Relaxed structures: Pnma GeSe(100) on P63/mmc MoSe2(0001)

5 cells of GeSe(100) on 9 of MoSe2(0001), with [02-1] along [5-4-10]; the film is strained by +1.5% and −2.7% in the plane and +0.4% along its normal. The learned potential PET-MAD placed the film on the substrate, for up to three pairs of terminations. DFT then relaxed up to 6 Å on each side of the interface, with the rest of the substrate held and the rest of the film rigid, and the same atoms of each slab alone.

The interface (50 Ge, 36 Mo and 122 Se atoms), relaxed in r2SCAN+rVV10:
208
Lattice="-1.655 8.5995 0 -9.9299 0 0 0 0 64.8" pbc="T T F"
Se -8.27 0.955 6.884
Se -4.96 0.955 6.884
Se -1.65 0.955 6.884
Se -9.925 3.822 6.884
Se -6.615 3.822 6.884
Se -3.305 3.822 6.884
Se -8.27 6.688 6.884
Se -4.96 6.688 6.884
Se -1.65 6.688 6.884
Mo -9.927 1.91 8.539
Mo -6.617 1.91 8.539
Mo -3.307 1.91 8.539
Mo -8.272 4.777 8.539
Mo -4.962 4.777 8.539
Mo -1.652 4.777 8.539
Mo -9.927 7.643 8.539
Mo -6.617 7.643 8.539
Mo -3.307 7.643 8.539
Se -8.273 0.954 10.188
Se -4.963 0.954 10.188
Se -1.653 0.954 10.188
Se -9.928 3.82 10.188
Se -6.617 3.82 10.188
Se -3.308 3.82 10.188
Se -8.273 6.687 10.188
Se -4.963 6.687 10.188
Se -1.653 6.687 10.188
Se -9.93 1.911 13.473
Se -6.62 1.911 13.473
Se -3.31 1.911 13.473
Se -8.275 4.777 13.473
Se -4.965 4.777 13.473
Se -1.655 4.777 13.473
Se -9.93 7.644 13.473
Se -6.62 7.644 13.473
Se -3.31 7.644 13.473
Mo -8.275 0.956 15.132
Mo -4.965 0.956 15.132
Mo -1.655 0.956 15.132
Mo -9.93 3.822 15.132
Mo -6.62 3.822 15.132
Mo -3.31 3.822 15.132
Mo -8.275 6.689 15.132
Mo -4.965 6.689 15.132
Mo -1.655 6.689 15.132
Se -9.93 1.911 16.791
Se -6.62 1.911 16.791
Se -3.31 1.911 16.791
Se -8.275 4.777 16.791
Se -4.965 4.777 16.791
Se -1.655 4.777 16.791
Se -9.93 7.644 16.791
Se -6.62 7.644 16.791
Se -3.31 7.644 16.791
Se -8.275 0.956 20.036
Se -4.965 0.956 20.036
Se -1.655 0.956 20.036
Se -9.93 3.822 20.036
Se -6.62 3.822 20.036
Se -3.31 3.822 20.036
Se -8.275 6.689 20.036
Se -4.965 6.689 20.036
Se -1.655 6.689 20.036
Mo -9.93 1.911 21.695
Mo -6.62 1.911 21.695
Mo -3.31 1.911 21.695
Mo -8.275 4.777 21.695
Mo -4.965 4.777 21.695
Mo -1.655 4.777 21.695
Mo -9.93 7.644 21.695
Mo -6.62 7.644 21.695
Mo -3.31 7.644 21.695
Se -8.275 0.956 23.354
Se -4.965 0.956 23.354
Se -1.655 0.956 23.354
Se -9.93 3.822 23.354
Se -6.62 3.822 23.354
Se -3.31 3.822 23.354
Se -8.275 6.689 23.354
Se -4.965 6.689 23.354
Se -1.655 6.689 23.354
Se -9.922 1.917 26.617
Se -6.621 1.923 26.617
Se -3.308 1.921 26.612
Se -8.272 4.786 26.619
Se -4.966 4.789 26.611
Se -1.648 4.785 26.615
Se -9.925 7.653 26.619
Se -6.621 7.655 26.615
Se -3.305 7.652 26.611
Mo -8.271 0.963 28.279
Mo -4.965 0.969 28.27
Mo -1.651 0.963 28.269
Mo -9.925 3.825 28.276
Mo -6.617 3.833 28.275
Mo -3.311 3.836 28.266
Mo -8.271 6.696 28.277
Mo -4.962 6.701 28.268
Mo -1.652 6.697 28.273
Se -9.931 1.913 29.935
Se -6.614 1.925 29.937
Se -3.306 1.925 29.916
Se -8.271 4.784 29.936
Se -4.962 4.796 29.93
Se -1.653 4.781 29.921
Se -9.926 7.647 29.933
Se -6.613 7.66 29.926
Se -3.311 7.653 29.929
Ge -7.794 0.563 33.121
Ge -2.165 2.268 33.12
Ge -6.492 4 33.108
Ge -10.759 5.715 33.129
Ge -5.166 7.431 33.105
Se -4.451 1.182 33.325
Se -8.76 2.91 33.335
Se -3.113 4.62 33.315
Se -7.442 6.347 33.336
Se -1.792 8.063 33.323
Se -7.263 0.329 35.604
Se -1.636 2.042 35.606
Se -5.934 3.764 35.587
Se -10.244 5.488 35.616
Se -4.609 7.2 35.586
Ge -4.987 1.419 35.826
Ge -9.296 3.142 35.837
Ge -3.66 4.855 35.814
Ge -7.969 6.584 35.838
Ge -2.341 8.296 35.823
Ge -8.942 0.984 38.591
Ge -3.315 2.704 38.591
Ge -7.619 4.424 38.591
Ge -1.991 6.144 38.591
Ge -6.295 7.864 38.591
Se -2.38 0.353 38.867
Se -6.683 2.073 38.867
Se -1.056 3.793 38.867
Se -5.359 5.513 38.867
Se -9.662 7.233 38.867
Se -9.497 1.213 41.096
Se -3.87 2.933 41.096
Se -8.173 4.653 41.096
Se -2.546 6.373 41.096
Se -6.849 8.093 41.096
Ge -1.83 0.122 41.372
Ge -6.133 1.842 41.372
Ge -10.436 3.562 41.372
Ge -4.809 5.282 41.372
Ge -9.112 7.002 41.372
Ge -7.812 0.511 44.066
Ge -2.185 2.231 44.066
Ge -6.488 3.951 44.066
Ge -10.791 5.671 44.066
Ge -5.164 7.391 44.066
Se -4.444 1.145 44.343
Se -8.747 2.865 44.343
Se -3.12 4.585 44.343
Se -7.423 6.305 44.343
Se -1.796 8.024 44.343
Se -7.26 0.287 46.57
Se -1.634 2.007 46.57
Se -5.936 3.727 46.57
Se -10.239 5.446 46.57
Se -4.613 7.166 46.57
Ge -5.001 1.376 46.846
Ge -9.304 3.096 46.846
Ge -3.677 4.816 46.846
Ge -7.98 6.536 46.846
Ge -2.353 8.256 46.846
Ge -8.942 0.984 49.539
Ge -3.315 2.704 49.539
Ge -7.619 4.424 49.539
Ge -1.991 6.144 49.539
Ge -6.295 7.864 49.539
Se -2.38 0.353 49.816
Se -6.683 2.073 49.816
Se -1.056 3.793 49.816
Se -5.359 5.513 49.816
Se -9.662 7.233 49.816
Se -9.497 1.213 52.044
Se -3.87 2.933 52.044
Se -8.173 4.653 52.044
Se -2.546 6.373 52.044
Se -6.849 8.093 52.044
Ge -1.83 0.122 52.321
Ge -6.133 1.842 52.321
Ge -10.436 3.562 52.321
Ge -4.809 5.282 52.321
Ge -9.112 7.002 52.321
Ge -7.826 0.478 55.149
Ge -2.199 2.198 55.149
Ge -6.502 3.918 55.149
Ge -10.805 5.638 55.149
Ge -5.178 7.357 55.149
Se -4.471 1.107 55.37
Se -8.774 2.827 55.37
Se -3.147 4.547 55.37
Se -7.449 6.267 55.37
Se -1.823 7.987 55.37
Se -7.274 0.243 57.626
Se -1.647 1.963 57.626
Se -5.95 3.683 57.626
Se -10.253 5.403 57.626
Se -4.626 7.122 57.626
Ge -5 1.338 57.85
Ge -9.303 3.058 57.85
Ge -3.676 4.778 57.85
Ge -7.979 6.497 57.85
Ge -2.352 8.217 57.85

The strained slab of Pnma GeSe(100) alone (50 Ge and 50 Se atoms), relaxed in r2SCAN+rVV10:
100
Lattice="-1.655 8.5995 0 -9.9299 0 0 0 0 38.4" pbc="T T F"
Ge -7.764 0.556 6.843
Ge -2.138 2.275 6.843
Ge -6.441 3.995 6.841
Ge -10.744 5.715 6.843
Ge -5.118 7.435 6.843
Se -4.407 1.18 7.053
Se -8.71 2.9 7.053
Se -3.083 4.619 7.053
Se -7.386 6.339 7.053
Se -1.759 8.06 7.054
Se -7.232 0.327 9.318
Se -1.605 2.046 9.318
Se -5.908 3.767 9.317
Se -10.211 5.486 9.318
Se -4.584 7.207 9.319
Ge -4.96 1.419 9.545
Ge -9.264 3.139 9.545
Ge -3.636 4.859 9.545
Ge -7.94 6.579 9.545
Ge -2.313 8.299 9.546
Ge -8.895 1.061 12.335
Ge -3.268 2.781 12.335
Ge -7.571 4.501 12.335
Ge -1.944 6.221 12.335
Ge -6.247 7.941 12.335
Se -2.333 0.43 12.611
Se -6.636 2.15 12.611
Se -1.009 3.869 12.611
Se -5.311 5.589 12.611
Se -9.614 7.309 12.611
Se -9.45 1.29 14.84
Se -3.823 3.009 14.84
Se -8.126 4.729 14.84
Se -2.499 6.449 14.84
Se -6.802 8.169 14.84
Ge -1.783 0.198 15.117
Ge -6.086 1.918 15.117
Ge -10.389 3.638 15.117
Ge -4.762 5.358 15.117
Ge -9.065 7.078 15.117
Ge -7.765 0.588 17.811
Ge -2.138 2.307 17.811
Ge -6.441 4.027 17.811
Ge -10.744 5.747 17.811
Ge -5.117 7.467 17.811
Se -4.397 1.221 18.088
Se -8.7 2.941 18.088
Se -3.073 4.661 18.088
Se -7.376 6.381 18.088
Se -1.749 8.101 18.088
Se -7.213 0.363 20.314
Se -1.587 2.083 20.314
Se -5.889 3.803 20.314
Se -10.192 5.523 20.314
Se -4.565 7.243 20.314
Ge -4.954 1.452 20.59
Ge -9.257 3.172 20.59
Ge -3.63 4.892 20.59
Ge -7.933 6.612 20.59
Ge -2.306 8.332 20.59
Ge -8.895 1.061 23.284
Ge -3.268 2.781 23.284
Ge -7.571 4.501 23.284
Ge -1.944 6.221 23.284
Ge -6.247 7.941 23.284
Se -2.333 0.43 23.56
Se -6.636 2.15 23.56
Se -1.009 3.869 23.56
Se -5.311 5.589 23.56
Se -9.614 7.309 23.56
Se -9.45 1.29 25.789
Se -3.823 3.009 25.789
Se -8.126 4.729 25.789
Se -2.499 6.449 25.789
Se -6.802 8.169 25.789
Ge -1.783 0.198 26.066
Ge -6.086 1.918 26.066
Ge -10.389 3.638 26.066
Ge -4.762 5.358 26.066
Ge -9.065 7.078 26.066
Ge -7.779 0.554 28.894
Ge -2.152 2.274 28.894
Ge -6.455 3.994 28.894
Ge -10.757 5.714 28.894
Ge -5.131 7.434 28.894
Se -4.423 1.184 29.114
Se -8.726 2.904 29.114
Se -3.099 4.624 29.114
Se -7.402 6.343 29.114
Se -1.775 8.063 29.114
Se -7.227 0.319 31.371
Se -1.6 2.039 31.371
Se -5.903 3.759 31.371
Se -10.206 5.479 31.371
Se -4.579 7.199 31.371
Ge -4.953 1.414 31.595
Ge -9.256 3.134 31.595
Ge -3.629 4.854 31.595
Ge -7.932 6.574 31.595
Ge -2.305 8.294 31.595
